Relaxed structures from a DFT study of these cases:
- a Ge dangling bond (backed by two Ge and one O) with P in place of the Ge near the interface of Al2O3 on Ge(001)
- a Ge dangling bond (backed by two Ge and one O) near the interface of Al2O3 on Ge(001)

They can include metastable forms and reference structures, such as a clean host or a free molecule. Learned potentials proposed many of the starting structures, and made any amorphous part.

A periodic cell (Al52Ge95H3O90P), relaxed in r2SCAN:
241
Lattice="11.3521 0 0 0 11.3521 0 0.9681 0.4424 29.8057" pbc="T T T"
O 8.512 8.711 0.092
P 4.195 10.295 0.258
Ge 7.537 1.389 0.356
Ge 4.385 4.189 0.506
Ge 2.009 1.971 0.57
Ge 10.507 4.948 0.649
Ge 1.059 6.552 0.782
Ge 7.327 7.5 0.813
Ge 9.874 9.666 0.894
Ge 5.984 2.8 1.777
Ge 0.16 3.058 1.847
Ge 5.487 8.796 1.816
Ge 8.656 0.059 2.044
Ge 3.179 0.236 1.997
Ge 3.01 5.677 1.958
Ge 8.733 5.865 2.068
Ge 0.165 8.407 2.134
Ge 10.157 1.53 3.308
Ge 7.259 4.335 3.29
Ge 4.365 7.204 3.325
Ge 1.603 10.077 3.308
Ge 4.618 1.552 3.438
Ge 1.64 4.267 3.429
Ge 7.151 10.001 3.366
Ge 10.082 7.168 3.632
Ge 8.723 2.95 4.744
Ge 5.863 5.792 4.727
Ge 0.21 0.136 4.772
Ge 3.084 2.899 4.828
Ge 3.004 8.641 4.776
Ge 5.922 0.097 4.879
Ge 0.234 5.708 4.876
Ge 8.616 8.645 4.864
Ge 1.653 1.494 6.246
Ge 7.344 1.542 6.247
Ge 10.135 4.319 6.243
Ge 4.47 4.385 6.208
Ge 1.612 7.214 6.24
Ge 7.258 7.172 6.248
Ge 4.452 10.027 6.223
Ge 10.106 10.081 6.208
Ge 5.897 2.967 7.637
Ge 3.058 5.799 7.644
Ge 8.732 5.77 7.642
Ge 11.522 8.632 7.632
Ge 8.752 0.138 7.682
Ge 11.57 2.927 7.655
Ge 5.867 8.623 7.655
Ge 3.065 11.434 7.665
Ge 4.489 1.525 9.077
Ge 10.176 1.535 9.106
Ge 1.637 4.37 9.073
Ge 7.334 4.358 9.068
Ge 4.467 7.213 9.074
Ge 10.132 7.2 9.091
Ge 1.619 10.033 9.05
Ge 7.311 10.047 9.076
Ge 5.927 5.807 10.446
Ge 3.032 2.917 10.496
Ge 8.746 2.95 10.509
Ge 11.588 5.798 10.519
Ge 3.03 8.624 10.467
Ge 8.722 8.63 10.516
Ge 5.939 11.495 10.521
Ge 11.612 11.471 10.488
Ge 4.506 4.375 11.805
Ge 10.194 4.33 11.933
Ge 7.292 7.196 11.941
Ge 4.447 10.06 11.853
Ge 10.172 10.094 11.879
Ge 1.631 1.503 11.994
Ge 7.381 1.546 11.993
Ge 1.645 7.255 11.954
Ge 3.128 5.766 13.241
Ge 5.893 3.034 13.294
Ge 8.778 5.768 13.312
Ge 5.818 8.659 13.29
Ge 11.583 8.755 13.343
Ge 3.095 11.422 13.383
Ge 8.895 11.503 13.408
Ge 11.506 2.857 13.45
Ge 1.761 4.306 14.635
Ge 7.302 10.08 14.604
Ge 4.617 1.485 14.713
Ge 4.438 7.191 14.744
Ge 10.155 7.292 14.671
Ge 7.418 4.303 14.771
Ge 1.607 10.144 14.917
Ge 10.089 1.611 15.152
Ge 11.73 5.878 15.835
Ge 6.409 0.489 15.99
Ge 6.239 6.052 15.983
Ge 8.534 8.574 16.019
Ge 3.089 2.795 16.099
Ge 2.758 8.354 16.152
Ge 7.91 2.462 16.398
Ge 0.553 0.441 16.572
O 7.455 7.227 16.668
O 1.466 7.057 16.823
H 11.014 5.191 17.01
O 1.757 1.914 17.09
O 6.388 3.134 17.388
O 9.107 9.492 17.362
H 5.871 11.521 17.373
O 3.596 9.109 17.455
O 3.585 3.546 17.64
O 5.764 5.849 17.714
O 8.712 2.317 18.081
O 11.722 10.995 18.089
O 6.492 9.154 18.183
Al 5.258 4.223 18.402
Al 6.615 7.347 18.539
Al 1.848 3.151 18.581
Al 0.999 6.754 18.596
Al 4.799 9.177 18.678
O 1.705 5.091 18.818
Al 7.075 2.427 19.016
O 11.42 3.067 18.998
Al 8.369 9.376 18.983
O 5.796 1.299 19.244
O 1.295 8.322 19.195
O 10.764 6.204 19.347
O 8.153 7.578 19.392
Al 11.722 9.778 19.39
Al 9.881 2.222 19.567
O 5.083 7.682 19.574
O 6.631 3.983 19.719
O 4.382 4.766 19.839
O 10.082 9.163 19.822
O 4.478 10.4 19.914
O 7.731 10.669 20.036
Al 11.217 4.581 20.063
O 2.508 3.01 20.233
Al 6.047 11.296 20.218
Al 2.728 4.929 20.343
Al 9.802 7.442 20.335
O 8.126 1.908 20.396
O 10.279 0.697 20.573
O 9.804 3.732 20.73
O 1.386 10.702 20.696
Al 5.66 4.424 21.14
O 2.989 6.58 21.088
Al 3.126 10.483 21.087
O 1.087 4.982 21.3
Al 4.561 7.497 21.265
Al 8.55 0.317 21.381
Al 11.639 0.436 21.667
Al 8.466 3.1 21.687
O 5.687 6.124 21.7
O 11.199 7.405 21.719
O 8.81 6.991 21.836
Al 2.76 2.378 21.874
Al 1.429 6.641 21.926
O 3.494 0.65 22.024
O 3.552 8.997 21.998
O 6.308 11.526 21.992
O 4.623 3.278 22.065
O 6.267 8.509 22.133
O 1.003 1.885 22.335
Al 7.105 6.976 22.295
O 7.303 4.215 22.359
O 8.852 1.65 22.641
O 8.525 10.309 22.66
Al 4.959 0.614 23.07
Al 10.084 7.134 23.069
Al 6.802 9.863 23.132
O 11.311 10.867 23.163
O 2.628 3.235 23.494
O 1.754 6.759 23.588
Al 3.906 9.074 23.746
Al 4.348 3.452 23.812
O 5.161 10.39 23.882
O 7.423 6.447 23.969
Al 9.759 10.274 23.977
Al 0.939 2.696 24.056
Al 7.163 4.579 24.119
O 10.443 5.805 24.238
O 10.052 8.481 24.203
O 4.899 1.833 24.337
Al 8.929 1.779 24.389
O 4.477 7.61 24.397
O 10.361 2.901 24.452
O 5.345 4.773 24.526
O 7.436 2.768 24.612
O 2.652 10.042 24.624
Al 1.088 10.911 24.553
Al 0.838 5.949 24.726
O 7.186 9.132 24.869
O 9.113 11.527 25.029
O 1.381 1.23 25.066
O 0.982 4.265 25.17
Al 9.993 4.416 25.395
Al 4.963 6.342 25.424
Al 7.701 7.477 25.386
O 11.353 10.048 25.645
O 8.222 4.741 25.687
Al 10.778 8.279 25.959
Al 5.255 1.511 26.092
O 12.089 6.995 26.159
O 6.643 0.432 26.331
Al 6.547 10.025 26.316
Al 3.333 10.181 26.317
Al 7.391 3.261 26.356
O 9.105 7.636 26.424
O 3.797 0.599 26.461
O 6.394 6.873 26.472
Al 2.205 1.458 26.743
O 2.87 3.117 26.659
O 3.851 5.92 26.746
O 5.724 3.04 26.845
O 8.657 2.221 26.915
Al 1.032 3.883 26.946
O 2.85 8.537 26.938
O 10.577 4.111 27.038
O 4.965 9.625 26.977
Al 2.203 6.855 27.281
O 1.801 10.958 27.283
Al 8.282 0.438 27.353
O 7.95 9.928 27.441
Al 11.325 10.568 27.449
O 12.062 2.207 27.492
Al 3.593 4.354 27.623
O 10.094 0.427 27.707
O 10.758 8.905 27.691
Al 10.28 2.336 27.757
O 1.887 5.117 27.899
Al 9.034 8.63 27.975
Al 6.452 6.777 28.265
Al 4.052 8.577 28.29
O 6.164 5.166 28.863
O 8.047 7.381 28.892
O 7.642 0.853 29.026
O 2.709 1.319 29.035
O 2.574 7.487 28.976
Al 2.23 11.023 29.019
H 10.945 5.163 29.052
O 5.341 7.793 29.075
O 9.826 2.729 29.445
O 3.958 3.731 29.402
O 11.925 10.643 29.376
O 3.666 10.017 29.5

A periodic cell (Al52Ge95H3O90P), relaxed in HSE06:
241
Lattice="11.3521 0 0 0 11.3521 0 0.9681 0.4424 29.8057" pbc="T T T"
O 6.206 0.196 0.048
O 8.519 8.761 0.077
P 4.988 10.534 0.285
Ge 2.109 1.921 0.536
Ge 4.378 4.248 0.481
Ge 7.43 1.413 0.737
Ge 10.597 4.883 0.75
Ge 1.073 6.556 0.807
Ge 7.417 7.501 0.823
Ge 9.879 9.705 0.86
Ge 3.436 0.22 1.863
Ge 5.931 2.944 1.934
Ge 0.334 3.034 1.93
Ge 5.766 8.896 1.949
Ge 3.073 5.759 1.961
Ge 8.822 5.883 2.089
Ge 0.234 8.477 2.081
Ge 8.787 0.063 2.19
Ge 1.764 10.122 3.213
Ge 4.473 7.284 3.321
Ge 10.292 1.57 3.384
Ge 7.336 4.416 3.359
Ge 4.617 1.572 3.502
Ge 1.765 4.324 3.475
Ge 7.321 10.016 3.534
Ge 10.176 7.234 3.623
Ge 0.365 0.139 4.77
Ge 8.799 2.985 4.777
Ge 5.931 5.865 4.768
Ge 3.079 8.687 4.767
Ge 5.988 0.144 4.92
Ge 3.156 2.945 4.904
Ge 0.311 5.757 4.874
Ge 8.76 8.657 4.968
Ge 4.56 4.433 6.248
Ge 1.696 7.252 6.243
Ge 4.518 10.059 6.243
Ge 10.25 10.113 6.247
Ge 1.726 1.525 6.289
Ge 7.421 1.578 6.28
Ge 10.213 4.367 6.256
Ge 7.338 7.206 6.302
Ge 8.842 0.163 7.692
Ge 0.276 2.958 7.674
Ge 5.976 3.003 7.67
Ge 3.128 5.836 7.663
Ge 8.803 5.79 7.676
Ge 0.271 8.653 7.669
Ge 5.931 8.66 7.682
Ge 3.14 11.461 7.695
Ge 4.561 1.555 9.098
Ge 10.237 1.569 9.129
Ge 1.702 4.401 9.085
Ge 7.407 4.383 9.102
Ge 4.53 7.245 9.096
Ge 10.205 7.226 9.11
Ge 1.7 10.058 9.082
Ge 7.385 10.078 9.088
Ge 6.008 0.168 10.538
Ge 3.089 2.94 10.507
Ge 8.802 2.968 10.538
Ge 5.986 5.832 10.462
Ge 11.647 5.816 10.537
Ge 3.094 8.644 10.498
Ge 8.781 8.649 10.529
Ge 11.674 11.495 10.498
Ge 4.56 4.398 11.814
Ge 4.509 10.082 11.867
Ge 10.228 10.116 11.88
Ge 1.686 1.524 12.003
Ge 7.435 1.565 12.017
Ge 10.252 4.349 11.95
Ge 7.347 7.215 11.956
Ge 1.694 7.273 11.973
Ge 5.93 3.048 13.304
Ge 3.171 5.776 13.251
Ge 8.826 5.781 13.325
Ge 5.865 8.67 13.301
Ge 11.622 8.772 13.352
Ge 3.142 11.435 13.388
Ge 8.954 11.517 13.412
Ge 11.55 2.864 13.457
Ge 1.797 4.314 14.638
Ge 7.355 10.094 14.595
Ge 4.646 1.501 14.72
Ge 10.186 7.314 14.684
Ge 7.446 4.327 14.776
Ge 4.47 7.206 14.751
Ge 1.648 10.155 14.916
Ge 10.125 1.623 15.152
Ge 11.767 5.894 15.83
Ge 6.453 0.504 15.967
Ge 6.258 6.062 15.994
Ge 8.547 8.579 16.031
Ge 3.099 2.791 16.104
Ge 2.779 8.357 16.157
Ge 7.929 2.482 16.373
Ge 0.575 0.436 16.562
O 7.453 7.249 16.668
O 1.502 7.062 16.819
H 11.045 5.215 17.009
O 1.765 1.906 17.081
O 6.374 3.139 17.376
O 9.093 9.495 17.381
H 5.951 11.508 17.355
O 3.595 9.113 17.463
O 3.576 3.541 17.643
O 5.784 5.845 17.72
O 8.703 2.332 18.048
O 11.713 10.985 18.07
O 6.477 9.152 18.207
Al 5.25 4.218 18.396
Al 6.601 7.349 18.546
Al 1.841 3.142 18.571
Al 0.988 6.75 18.584
Al 4.784 9.171 18.69
O 1.685 5.082 18.802
Al 7.046 2.397 18.97
O 11.41 3.054 18.976
Al 8.355 9.36 18.99
O 5.794 1.244 19.199
O 1.263 8.317 19.18
O 10.75 6.198 19.326
O 8.142 7.567 19.387
Al 11.699 9.772 19.373
Al 9.864 2.218 19.532
O 5.06 7.672 19.575
O 6.593 3.929 19.733
O 4.362 4.771 19.823
O 10.067 9.151 19.831
O 4.457 10.385 19.928
Al 11.197 4.57 20.024
O 7.716 10.643 20.05
O 2.489 3.003 20.224
Al 6.032 11.274 20.215
O 8.112 1.876 20.334
Al 2.705 4.917 20.326
Al 9.787 7.425 20.327
O 10.27 0.694 20.552
O 9.761 3.732 20.668
O 1.362 10.688 20.688
Al 5.615 4.42 21.134
O 2.949 6.566 21.079
Al 3.099 10.467 21.089
O 1.058 4.953 21.272
Al 4.52 7.486 21.261
Al 8.552 11.658 21.342
Al 11.627 0.433 21.648
Al 8.396 3.114 21.591
O 5.648 6.119 21.695
O 11.162 7.358 21.718
O 8.773 6.968 21.816
Al 2.723 2.385 21.874
Al 1.39 6.594 21.923
O 3.45 0.646 22.011
O 3.514 8.98 22.005
O 6.261 11.507 21.988
O 4.557 3.297 22.061
O 6.243 8.5 22.116
O 0.973 1.883 22.327
O 7.257 4.212 22.325
Al 7.069 6.968 22.281
O 8.812 1.668 22.56
O 8.5 10.327 22.666
Al 4.906 0.587 23.056
Al 10.035 7.088 23.054
Al 6.76 9.859 23.108
O 11.284 10.876 23.15
O 2.576 3.239 23.504
O 1.71 6.676 23.583
Al 4.298 3.447 23.81
Al 3.857 9.055 23.762
Al 9.768 10.233 23.945
O 5.111 10.367 23.863
O 7.39 6.43 23.951
Al 0.898 2.68 24.054
Al 7.109 4.576 24.088
O 10.381 5.777 24.235
O 10.007 8.446 24.17
O 4.83 1.815 24.306
Al 8.87 1.828 24.273
O 10.301 2.882 24.415
O 4.426 7.587 24.4
O 7.372 2.753 24.538
O 5.302 4.76 24.527
O 2.594 10.014 24.64
Al 1.051 10.904 24.563
Al 12.125 5.915 24.731
O 7.13 9.107 24.84
O 9.043 11.55 24.961
O 1.313 1.225 25.061
O 0.858 4.229 25.192
Al 9.939 4.381 25.385
Al 4.894 6.327 25.445
Al 7.634 7.456 25.371
O 11.226 10.051 25.583
O 8.159 4.69 25.655
Al 10.716 8.249 25.933
Al 5.182 1.449 26.046
O 12.025 6.985 26.137
O 6.588 11.711 26.155
Al 7.312 3.213 26.293
Al 6.416 9.961 26.279
O 9.04 7.631 26.402
Al 3.249 10.149 26.364
O 3.717 0.583 26.457
O 6.336 6.869 26.472
O 2.74 3.098 26.692
O 3.759 5.87 26.73
Al 8.412 11.644 26.677
Al 2.114 1.437 26.767
O 8.529 2.111 26.84
O 5.687 2.939 26.814
Al 0.893 3.83 26.97
O 2.766 8.515 26.973
O 4.878 9.612 26.972
O 10.432 4.034 27.051
O 1.694 10.968 27.227
Al 2.144 6.849 27.276
O 7.917 9.957 27.317
Al 11.268 10.555 27.431
O 11.917 2.156 27.497
Al 3.417 4.362 27.639
O 10.705 8.894 27.65
O 9.978 11.716 27.564
Al 10.119 2.246 27.747
O 1.746 5.101 27.872
Al 8.977 8.656 27.934
Al 6.392 6.819 28.28
Al 3.91 8.643 28.431
O 6.248 5.193 28.898
O 7.992 7.471 28.901
O 2.58 1.36 29.008
O 2.546 7.339 28.977
Al 2.139 11.033 28.992
O 5.246 7.779 29.072
H 10.979 5.024 29.188
O 11.774 10.771 29.296
O 9.471 2.533 29.382
O 3.95 3.772 29.375
O 3.319 9.938 29.462
